Relaxed structures from a DFT study of the reaction BH3(g) → BH2* + H* (dissociative adsorption) at two neighbouring rebonded atoms at a step's foot (bare Si and bare Si) on otherwise H-covered Si(001)-2×1 with rebonded SB steps

They can include metastable forms and reference structures, such as a clean host or a free molecule. Learned potentials proposed many of the starting structures, and made any amorphous part.

A slab (BH93Si204), relaxed in r2SCAN+rVV10 with the first 128 atoms held:
298
Lattice="15.3748 0 0 0 30.7495 0 0 0 22.5" pbc="T T F"
H 1.922 0.789 6
H 5.766 0.789 6
H 9.609 0.789 6
H 13.453 0.789 6
H 1.922 3.055 6
H 5.766 3.055 6
H 9.609 3.055 6
H 13.453 3.055 6
H 1.922 4.633 6
H 5.766 4.633 6
H 9.609 4.633 6
H 13.453 4.633 6
H 1.922 6.899 6
H 5.766 6.899 6
H 9.609 6.899 6
H 13.453 6.899 6
H 1.922 8.476 6
H 5.766 8.476 6
H 9.609 8.476 6
H 13.453 8.476 6
H 1.922 10.742 6
H 5.766 10.742 6
H 9.609 10.742 6
H 13.453 10.742 6
H 1.922 12.32 6
H 5.766 12.32 6
H 9.609 12.32 6
H 13.453 12.32 6
H 1.922 14.586 6
H 5.766 14.586 6
H 9.609 14.586 6
H 13.453 14.586 6
H 1.922 16.164 6
H 5.766 16.164 6
H 9.609 16.164 6
H 13.453 16.164 6
H 1.922 18.43 6
H 5.766 18.43 6
H 9.609 18.43 6
H 13.453 18.43 6
H 1.922 20.007 6
H 5.766 20.007 6
H 9.609 20.007 6
H 13.453 20.007 6
H 1.922 22.273 6
H 5.766 22.273 6
H 9.609 22.273 6
H 13.453 22.273 6
H 1.922 23.851 6
H 5.766 23.851 6
H 9.609 23.851 6
H 13.453 23.851 6
H 1.922 26.117 6
H 5.766 26.117 6
H 9.609 26.117 6
H 13.453 26.117 6
H 1.922 27.695 6
H 5.766 27.695 6
H 9.609 27.695 6
H 13.453 27.695 6
H 1.922 29.961 6
H 5.766 29.961 6
H 9.609 29.961 6
H 13.453 29.961 6
Si 1.922 1.922 6.968
Si 5.766 1.922 6.968
Si 9.609 1.922 6.968
Si 13.453 1.922 6.968
Si 1.922 5.766 6.968
Si 5.766 5.766 6.968
Si 9.609 5.766 6.968
Si 13.453 5.766 6.968
Si 1.922 9.609 6.968
Si 5.766 9.609 6.968
Si 9.609 9.609 6.968
Si 13.453 9.609 6.968
Si 1.922 13.453 6.968
Si 5.766 13.453 6.968
Si 9.609 13.453 6.968
Si 13.453 13.453 6.968
Si 1.922 17.297 6.968
Si 5.766 17.297 6.968
Si 9.609 17.297 6.968
Si 13.453 17.297 6.968
Si 1.922 21.14 6.968
Si 5.766 21.14 6.968
Si 9.609 21.14 6.968
Si 13.453 21.14 6.968
Si 1.922 24.984 6.968
Si 5.766 24.984 6.968
Si 9.609 24.984 6.968
Si 13.453 24.984 6.968
Si 1.922 28.828 6.968
Si 5.766 28.828 6.968
Si 9.609 28.828 6.968
Si 13.453 28.828 6.968
Si 0 1.922 8.327
Si 3.844 1.922 8.327
Si 7.687 1.922 8.327
Si 11.531 1.922 8.327
Si 0 5.766 8.327
Si 3.844 5.766 8.327
Si 7.687 5.766 8.327
Si 11.531 5.766 8.327
Si 0 9.609 8.327
Si 3.844 9.609 8.327
Si 7.687 9.609 8.327
Si 11.531 9.609 8.327
Si 0 13.453 8.327
Si 3.844 13.453 8.327
Si 7.687 13.453 8.327
Si 11.531 13.453 8.327
Si 0 17.297 8.327
Si 3.844 17.297 8.327
Si 7.687 17.297 8.327
Si 11.531 17.297 8.327
Si 0 21.14 8.327
Si 3.844 21.14 8.327
Si 7.687 21.14 8.327
Si 11.531 21.14 8.327
Si 0 24.984 8.327
Si 3.844 24.984 8.327
Si 7.687 24.984 8.327
Si 11.531 24.984 8.327
Si 0 28.828 8.327
Si 3.844 28.828 8.327
Si 7.687 28.828 8.327
Si 11.531 28.828 8.327
Si 0.002 3.844 9.63
Si 3.846 3.844 9.631
Si 7.69 3.844 9.631
Si 11.532 3.844 9.63
Si 3.846 11.531 9.604
Si 7.668 11.523 9.625
Si 11.514 11.518 9.64
Si 15.349 11.529 9.609
Si 3.863 26.911 9.616
Si 7.668 26.911 9.616
Si 11.551 26.911 9.615
Si 15.355 26.911 9.616
Si 3.867 15.382 9.667
Si 7.663 15.381 9.669
Si 11.555 15.38 9.669
Si 15.35 15.382 9.667
Si 3.877 19.219 9.711
Si 7.654 19.219 9.711
Si 11.564 19.219 9.71
Si 15.342 19.219 9.71
Si 3.869 23.057 9.669
Si 7.663 23.057 9.669
Si 11.556 23.057 9.668
Si 15.35 23.057 9.668
Si 0.005 7.716 9.791
Si 3.852 7.718 9.794
Si 7.696 7.717 9.793
Si 11.543 7.713 9.786
Si -0.001 30.719 9.794
Si 3.846 30.719 9.794
Si 7.686 30.719 9.794
Si 11.534 30.719 9.794
Si 1.924 3.844 10.944
Si 5.768 3.847 10.946
Si 9.611 3.841 10.946
Si 13.454 3.844 10.944
Si 1.913 11.501 10.866
Si 9.574 11.462 10.944
Si 5.746 11.603 10.931
Si 13.446 11.589 10.941
Si 1.922 26.941 10.869
Si 9.609 26.94 10.869
Si 1.921 15.385 10.951
Si 9.608 15.375 10.956
Si 1.922 19.221 11.006
Si 9.61 19.218 11.005
Si 1.922 23.058 10.953
Si 9.61 23.056 10.952
Si 5.766 26.859 10.958
Si 13.453 26.858 10.957
Si 5.763 15.441 11.068
Si 13.454 15.433 11.071
Si 5.765 23.011 11.072
Si 13.453 23.011 11.072
Si 9.629 7.743 11.226
Si 1.928 7.757 11.233
Si 5.776 7.773 11.24
Si 13.462 7.774 11.236
Si 5.765 19.223 11.174
Si 13.453 19.221 11.174
Si 1.923 30.68 11.234
Si 5.766 30.66 11.244
Si 9.61 30.679 11.234
Si 13.454 30.66 11.245
Si 1.917 13.398 12.157
Si 9.602 13.392 12.18
Si 1.922 25.044 12.161
Si 9.61 25.044 12.161
Si 5.752 13.485 12.328
Si 13.453 13.475 12.331
Si 1.921 17.272 12.303
Si 9.61 17.269 12.303
Si 1.922 21.17 12.304
Si 9.61 21.169 12.303
Si 5.766 24.968 12.338
Si 13.453 24.968 12.338
Si 1.924 2.011 12.428
Si 5.768 2.004 12.425
Si 9.612 2.007 12.429
Si 13.455 2.004 12.426
Si 1.926 5.678 12.429
Si 5.773 5.685 12.433
Si 9.613 5.673 12.431
Si 13.456 5.684 12.427
Si 1.93 9.851 12.521
Si 5.754 9.899 12.505
Si 13.485 9.884 12.526
Si 1.922 28.589 12.525
Si 9.61 28.588 12.524
Si 9.645 9.766 12.607
Si 5.764 17.28 12.557
Si 13.453 17.276 12.555
Si 5.765 21.169 12.556
Si 13.453 21.167 12.555
Si 5.766 28.559 12.559
Si 13.453 28.559 12.559
Si 0.001 2.639 13.641
Si 3.848 2.639 13.641
Si 7.688 2.636 13.64
Si 11.535 2.638 13.642
Si 7.692 5.046 13.648
Si 11.536 5.049 13.644
Si 0.002 5.05 13.641
Si 3.849 5.051 13.643
Si 0.06 13.136 13.564
Si 3.775 13.141 13.562
Si 11.475 13.138 13.568
Si 7.728 13.175 13.578
Si 0.063 25.305 13.567
Si 3.781 25.305 13.567
Si 7.75 25.306 13.567
Si 11.469 25.305 13.566
Si 0.035 10.638 13.728
Si 3.828 10.644 13.722
Si 11.576 10.638 13.732
Si 0.024 27.803 13.736
Si 3.82 27.803 13.736
Si 7.712 27.804 13.736
Si 11.508 27.803 13.736
Si 7.574 10.718 13.794
Si 0.115 17.184 13.803
Si 3.727 17.185 13.804
Si 7.803 17.195 13.804
Si 11.416 17.185 13.804
Si 0.115 21.259 13.803
Si 3.728 21.259 13.804
Si 7.803 21.263 13.803
Si 11.416 21.26 13.803
H 8.234 8.259 14.484
B 8.62 9.38 14.687
Si 0.709 15.07 14.898
Si 3.129 15.071 14.899
Si 8.398 15.095 14.913
Si 10.822 15.074 14.904
Si 0.711 23.372 14.901
Si 3.132 23.372 14.901
Si 8.4 23.374 14.9
Si 10.82 23.373 14.9
H 0.002 2.113 15.039
H 3.847 2.113 15.039
H 7.687 2.105 15.036
H 11.535 2.11 15.039
H 0.002 5.576 15.039
H 3.844 5.575 15.041
H 7.691 5.558 15.05
H 11.536 5.575 15.041
Si 0.714 19.221 14.98
Si 3.128 19.222 14.981
Si 8.403 19.229 14.981
Si 10.817 19.224 14.98
H 0.032 10.142 15.135
H 3.831 10.145 15.129
H 11.673 10.178 15.143
H 0.04 28.294 15.146
H 3.804 28.294 15.146
H 7.728 28.295 15.145
H 11.491 28.294 15.145
H 9.466 9.591 15.496
H 0.224 15.069 16.312
H 3.614 15.068 16.312
H 7.916 15.094 16.327
H 11.304 15.077 16.318
H 0.227 23.371 16.314
H 3.616 23.371 16.314
H 7.915 23.371 16.313
H 11.305 23.371 16.313
H 0.22 19.22 16.39
H 3.622 19.221 16.391
H 7.908 19.224 16.39
H 11.311 19.222 16.39
